Relaxed structures from a DFT study of these cases:
- off-center C on Mo's site in Mo (Im-3m)
- interstitial C in Mo (Im-3m)

They can include metastable forms and reference structures, such as a clean host or a free molecule. Learned potentials proposed many of the starting structures, and made any amorphous part.

A periodic cell (1 C and 216 Mo atoms), relaxed in r2SCAN:
217
Lattice="-9.4532 9.4532 9.4532 9.4532 -9.4532 9.4532 9.4532 9.4532 -9.4532" pbc="T T T"
Mo 7.879 7.879 -7.875
Mo 11.029 7.874 -7.85
Mo 7.874 11.029 -7.85
Mo 6.302 6.302 -6.303
Mo 9.422 9.422 -6.247
Mo 11.029 4.725 -4.725
Mo 7.868 7.868 -4.714
Mo 11.029 7.869 -4.701
Mo 4.725 11.029 -4.725
Mo 7.869 11.029 -4.701
Mo 6.302 6.302 -3.15
Mo 9.451 6.294 -3.144
Mo 12.606 6.294 -3.144
Mo 9.446 9.446 -3.128
Mo 6.294 9.451 -3.144
Mo 6.294 12.606 -3.144
Mo 7.872 1.576 -1.575
Mo 11.029 1.576 -1.574
Mo 14.186 1.576 -1.575
Mo 4.726 4.726 -1.578
Mo 7.874 4.722 -1.574
Mo 11.029 4.721 -1.574
Mo 1.576 7.872 -1.575
Mo 4.722 7.874 -1.574
Mo 7.871 7.871 -1.57
Mo 11.029 7.871 -1.567
Mo 1.576 11.029 -1.574
Mo 4.721 11.029 -1.574
Mo 7.871 11.029 -1.567
Mo 1.576 14.186 -1.575
Mo 0.036 0.036 0
Mo 3.115 0.036 0
Mo 6.282 0.004 0
Mo 9.448 0.002 0
Mo 12.609 0.002 0
Mo 15.775 0.004 0
C 1.576 1.576 0
Mo 0.036 3.115 0
Mo 3.115 3.115 0
Mo 6.282 3.147 0
Mo 9.448 3.149 0
Mo 12.609 3.149 0
Mo 0.004 6.282 0
Mo 3.147 6.282 0
Mo 6.298 6.298 0
Mo 9.451 6.296 0
Mo 12.607 6.296 0
Mo 0.002 9.448 0
Mo 3.149 9.448 0
Mo 9.449 9.449 0
Mo 6.296 9.451 0
Mo 0.002 12.609 0
Mo 3.149 12.609 0
Mo 6.296 12.607 0
Mo 0.004 15.775 0
Mo 4.726 -1.575 1.578
Mo 7.874 -1.571 1.574
Mo 11.029 -1.57 1.574
Mo 14.183 -1.571 1.574
Mo 4.73 1.576 1.603
Mo 7.872 1.576 1.575
Mo 11.029 1.576 1.574
Mo 14.186 1.576 1.575
Mo -1.575 4.726 1.578
Mo 1.576 4.73 1.603
Mo 4.726 4.726 1.578
Mo 7.874 4.722 1.574
Mo 11.029 4.721 1.574
Mo -1.571 7.874 1.574
Mo 1.576 7.872 1.575
Mo 4.722 7.874 1.574
Mo 7.871 7.871 1.57
Mo 11.029 7.871 1.567
Mo -1.57 11.029 1.574
Mo 1.576 11.029 1.574
Mo 4.721 11.029 1.574
Mo 7.871 11.029 1.567
Mo -1.571 14.183 1.574
Mo 1.576 14.186 1.575
Mo 1.576 1.576 1.951
Mo 9.451 -3.143 3.144
Mo 12.606 -3.143 3.144
Mo 9.451 6.294 3.144
Mo 12.606 6.294 3.144
Mo 9.446 9.446 3.128
Mo -3.143 9.451 3.144
Mo 6.294 9.451 3.144
Mo -3.143 12.606 3.144
Mo 6.294 12.606 3.144
Mo 6.302 -3.151 3.15
Mo 3.182 -0.031 3.206
Mo 6.31 -0.001 3.156
Mo 9.454 0.003 3.15
Mo 12.603 0.003 3.15
Mo 15.748 -0.001 3.156
Mo 9.454 3.148 3.15
Mo 12.603 3.148 3.15
Mo -0.031 3.182 3.206
Mo 3.182 3.182 3.206
Mo 6.31 3.152 3.156
Mo 15.748 3.152 3.156
Mo -3.151 6.302 3.15
Mo -0.001 6.31 3.156
Mo 3.152 6.31 3.156
Mo 6.302 6.302 3.15
Mo 0.003 9.454 3.15
Mo 3.148 9.454 3.15
Mo 0.003 12.603 3.15
Mo 3.148 12.603 3.15
Mo -0.001 15.748 3.156
Mo 3.152 15.748 3.156
Mo 4.737 -1.586 4.739
Mo 7.88 -1.574 4.727
Mo 11.029 -1.574 4.725
Mo 14.178 -1.574 4.727
Mo 7.879 1.576 4.729
Mo 11.029 1.576 4.727
Mo -1.586 4.737 4.739
Mo 4.737 4.737 4.739
Mo 7.88 4.725 4.727
Mo 11.029 4.725 4.725
Mo 14.178 4.725 4.727
Mo -1.574 7.88 4.727
Mo 1.576 7.879 4.729
Mo 4.725 7.88 4.727
Mo 7.868 7.868 4.714
Mo 11.029 7.869 4.701
Mo -1.574 11.029 4.725
Mo 1.576 11.029 4.727
Mo 4.725 11.029 4.725
Mo 7.869 11.029 4.701
Mo -1.574 14.178 4.727
Mo 4.725 14.178 4.727
Mo 1.576 1.576 4.838
Mo 4.735 1.576 4.752
Mo 1.576 4.735 4.752
Mo 9.422 9.422 6.247
Mo 6.302 -3.151 6.303
Mo 9.452 -3.144 6.297
Mo 12.605 -3.144 6.297
Mo 3.158 -0.007 6.325
Mo 6.31 -0.002 6.309
Mo 9.456 0.001 6.303
Mo 12.601 0.001 6.303
Mo -0.007 3.158 6.325
Mo 3.158 3.158 6.325
Mo 6.31 3.153 6.309
Mo 9.456 3.15 6.303
Mo 12.601 3.15 6.303
Mo -3.151 6.302 6.303
Mo -0.002 6.31 6.309
Mo 3.153 6.31 6.309
Mo 6.302 6.302 6.303
Mo 9.452 6.295 6.297
Mo 12.605 6.295 6.297
Mo -3.144 9.452 6.297
Mo 0.001 9.456 6.303
Mo 3.15 9.456 6.303
Mo 6.295 9.452 6.297
Mo -3.144 12.605 6.297
Mo 0.001 12.601 6.303
Mo 3.15 12.601 6.303
Mo 6.295 12.605 6.297
Mo 4.73 -4.732 7.879
Mo 7.879 -4.728 7.875
Mo 11.029 -4.723 7.85
Mo 4.733 -1.582 7.883
Mo 7.883 -1.579 7.879
Mo 1.576 1.576 7.903
Mo 4.733 1.576 7.886
Mo 7.883 1.576 7.879
Mo -4.732 4.73 7.879
Mo -1.582 4.733 7.883
Mo 1.576 4.733 7.886
Mo 4.733 4.733 7.883
Mo 7.883 4.73 7.879
Mo -4.728 7.879 7.875
Mo -1.579 7.883 7.879
Mo 1.576 7.883 7.879
Mo 4.73 7.883 7.879
Mo 7.879 7.879 7.875
Mo 11.029 7.874 7.85
Mo -4.723 11.029 7.85
Mo 7.874 11.029 7.85
Mo 6.322 -6.306 9.453
Mo 6.306 -3.155 9.453
Mo 3.155 -0.004 9.453
Mo 6.308 -0.002 9.453
Mo -0.004 3.155 9.453
Mo 3.155 3.155 9.453
Mo 6.308 3.153 9.453
Mo -6.306 6.322 9.453
Mo -3.155 6.306 9.453
Mo -0.002 6.308 9.453
Mo 3.153 6.308 9.453
Mo 6.306 6.306 9.453
Mo 4.73 -4.732 11.027
Mo 4.733 -1.582 11.023
Mo 1.576 1.576 11.003
Mo 4.733 1.576 11.02
Mo -4.732 4.73 11.027
Mo -1.582 4.733 11.023
Mo 1.576 4.733 11.02
Mo 4.733 4.733 11.023
Mo 3.158 -0.007 12.581
Mo -0.007 3.158 12.581
Mo 3.158 3.158 12.581
Mo 1.576 1.576 14.068
Mo 4.737 -1.586 14.167
Mo 4.735 1.576 14.155
Mo -1.586 4.737 14.167
Mo 1.576 4.735 14.155
Mo 4.737 4.737 14.167
Mo 3.182 -0.031 15.7
Mo -0.031 3.182 15.7
Mo 3.182 3.182 15.7
Mo 1.576 1.576 16.956

A periodic cell (1 C and 215 Mo atoms), relaxed in r2SCAN:
216
Lattice="-9.4532 9.4532 9.4532 9.4532 -9.4532 9.4532 9.4532 9.4532 -9.4532" pbc="T T T"
Mo 6.308 9.448 -6.308
Mo 9.453 9.417 -6.307
Mo 4.73 7.873 -4.73
Mo 7.878 7.874 -4.722
Mo 11.028 7.874 -4.722
Mo 4.734 11.02 -4.734
Mo 4.729 14.173 -4.729
Mo 3.156 6.308 -3.156
Mo 6.302 6.298 -3.157
Mo 9.453 6.3 -3.151
Mo 12.604 6.298 -3.157
Mo 3.155 9.462 -3.155
Mo 6.305 9.451 -3.154
Mo 3.154 12.613 -3.154
Mo 3.145 3.148 -3.145
Mo 6.296 3.147 -3.148
Mo 9.453 3.15 -3.149
Mo 12.61 3.147 -3.148
Mo 3.142 15.763 -3.142
Mo 4.702 1.573 -1.574
Mo 7.87 1.572 -1.574
Mo 11.036 1.572 -1.574
Mo 14.204 1.573 -1.574
Mo 1.597 4.746 -1.597
Mo 4.729 4.724 -1.574
Mo 7.877 4.722 -1.575
Mo 11.03 4.722 -1.575
Mo 14.177 4.724 -1.574
Mo 1.579 7.887 -1.579
Mo 4.731 7.88 -1.578
Mo 7.88 7.875 -1.576
Mo 11.027 7.875 -1.576
Mo 1.577 11.031 -1.577
Mo 4.729 11.03 -1.578
Mo 1.574 14.171 -1.574
Mo 4.725 14.179 -1.575
Mo 1.577 17.315 -1.577
Mo 1.492 1.518 -1.492
Mo 6.293 -0.002 0
Mo 9.453 -0.001 0
Mo 12.614 -0.002 0
C 0 1.301 0
Mo 6.296 3.149 0
Mo 9.453 3.148 0
Mo 12.61 3.149 0
Mo 3.14 3.15 0
Mo 0 3.427 0
Mo 3.154 6.309 0
Mo 6.302 6.301 0
Mo 9.453 6.3 0
Mo 0 6.363 0
Mo 0 9.476 0
Mo 3.154 9.456 0
Mo 6.305 9.454 0
Mo 0 12.618 0
Mo 3.153 12.603 0
Mo 3.146 15.749 0
Mo 0 15.79 0
Mo -1.492 1.518 1.492
Mo 1.492 1.518 1.492
Mo 4.702 1.573 1.574
Mo 7.87 1.572 1.574
Mo 11.036 1.572 1.574
Mo 14.204 1.573 1.574
Mo -1.597 4.746 1.597
Mo 1.597 4.746 1.597
Mo 4.729 4.724 1.574
Mo 7.877 4.722 1.575
Mo 11.03 4.722 1.575
Mo 14.177 4.724 1.574
Mo -1.579 7.887 1.579
Mo 1.579 7.887 1.579
Mo 4.731 7.88 1.578
Mo 7.88 7.875 1.576
Mo 11.027 7.875 1.576
Mo -1.577 11.031 1.577
Mo 1.577 11.031 1.577
Mo 4.729 11.03 1.578
Mo -1.574 14.171 1.574
Mo 1.574 14.171 1.574
Mo 4.725 14.179 1.575
Mo -1.577 17.315 1.577
Mo 1.577 17.315 1.577
Mo 3.145 -0.005 3.145
Mo 6.299 -0.002 3.148
Mo 9.453 0.001 3.148
Mo 12.607 -0.002 3.148
Mo -3.145 3.148 3.145
Mo 3.145 3.148 3.145
Mo 6.296 3.147 3.148
Mo 9.453 3.15 3.149
Mo 12.61 3.147 3.148
Mo 0 3.15 3.14
Mo 0 15.749 3.146
Mo -3.142 15.763 3.142
Mo 3.142 15.763 3.142
Mo 9.453 -3.153 3.152
Mo -3.156 6.308 3.156
Mo 0 6.309 3.154
Mo 3.156 6.308 3.156
Mo 6.302 6.298 3.157
Mo 9.453 6.3 3.151
Mo 12.604 6.298 3.157
Mo -3.155 9.462 3.155
Mo 0 9.456 3.154
Mo 3.155 9.462 3.155
Mo 6.305 9.451 3.154
Mo -3.154 12.613 3.154
Mo 0 12.603 3.153
Mo 3.154 12.613 3.154
Mo 4.723 -1.58 4.723
Mo 7.875 -1.573 4.722
Mo 11.031 -1.573 4.722
Mo -1.574 1.573 4.702
Mo 1.574 1.573 4.702
Mo 4.719 1.567 4.719
Mo 7.875 1.577 4.724
Mo 11.031 1.577 4.724
Mo -1.574 4.724 4.729
Mo 1.574 4.724 4.729
Mo 4.724 4.72 4.724
Mo 7.878 4.726 4.729
Mo 11.028 4.726 4.729
Mo -4.73 7.873 4.73
Mo -1.578 7.88 4.731
Mo 1.578 7.88 4.731
Mo 4.73 7.873 4.73
Mo 7.878 7.874 4.722
Mo 11.028 7.874 4.722
Mo -4.734 11.02 4.734
Mo -1.578 11.03 4.729
Mo 1.578 11.03 4.729
Mo 4.734 11.02 4.734
Mo -4.729 14.173 4.729
Mo -1.575 14.179 4.725
Mo 1.575 14.179 4.725
Mo 4.729 14.173 4.729
Mo 6.308 -6.305 6.308
Mo 9.453 -6.303 6.313
Mo 6.297 -3.145 6.297
Mo 9.453 -3.144 6.299
Mo 0 -0.002 6.293
Mo 3.148 -0.002 6.299
Mo 6.298 0.009 6.298
Mo 9.453 0.003 6.299
Mo -3.148 3.147 6.296
Mo 0 3.149 6.296
Mo 3.148 3.147 6.296
Mo 9.453 3.149 6.3
Mo 6.299 3.16 6.299
Mo -3.157 6.298 6.302
Mo 0 6.301 6.302
Mo 3.157 6.298 6.302
Mo 6.312 6.31 6.312
Mo 9.453 6.296 6.307
Mo -6.308 9.448 6.308
Mo 6.308 9.448 6.308
Mo 9.453 9.417 6.307
Mo -3.154 9.451 6.305
Mo 0 9.454 6.305
Mo 3.154 9.451 6.305
Mo 7.856 -4.707 7.856
Mo 4.722 -1.573 7.875
Mo 7.875 -1.566 7.875
Mo -1.574 1.572 7.87
Mo 1.574 1.572 7.87
Mo 4.724 1.577 7.875
Mo 7.876 1.578 7.876
Mo -1.575 4.722 7.877
Mo 1.575 4.722 7.877
Mo 4.729 4.726 7.878
Mo 7.879 4.718 7.879
Mo -4.722 7.874 7.878
Mo -1.576 7.875 7.88
Mo 1.576 7.875 7.88
Mo 4.722 7.874 7.878
Mo 7.876 7.862 7.876
Mo 7.961 -7.935 7.961
Mo 6.313 -6.303 9.453
Mo 3.152 -3.153 9.453
Mo 6.299 -3.144 9.453
Mo 0 -0.001 9.453
Mo 3.148 0.001 9.453
Mo 6.299 0.003 9.453
Mo -3.149 3.15 9.453
Mo 0 3.148 9.453
Mo 3.149 3.15 9.453
Mo 6.3 3.149 9.453
Mo -3.151 6.3 9.453
Mo 0 6.3 9.453
Mo 3.151 6.3 9.453
Mo 6.307 6.296 9.453
Mo -6.307 9.417 9.453
Mo 6.307 9.417 9.453
Mo 4.722 -1.573 11.031
Mo -1.574 1.572 11.036
Mo 1.574 1.572 11.036
Mo 4.724 1.577 11.031
Mo -1.575 4.722 11.03
Mo 1.575 4.722 11.03
Mo 4.729 4.726 11.028
Mo -4.722 7.874 11.028
Mo -1.576 7.875 11.027
Mo 1.576 7.875 11.027
Mo 4.722 7.874 11.028
Mo 0 -0.002 12.614
Mo 3.148 -0.002 12.607
Mo -3.148 3.147 12.61
Mo 0 3.149 12.61
Mo 3.148 3.147 12.61
Mo -3.157 6.298 12.604
Mo 3.157 6.298 12.604
Mo -1.574 1.573 14.204
Mo 1.574 1.573 14.204
Mo -1.574 4.724 14.177
Mo 1.574 4.724 14.177
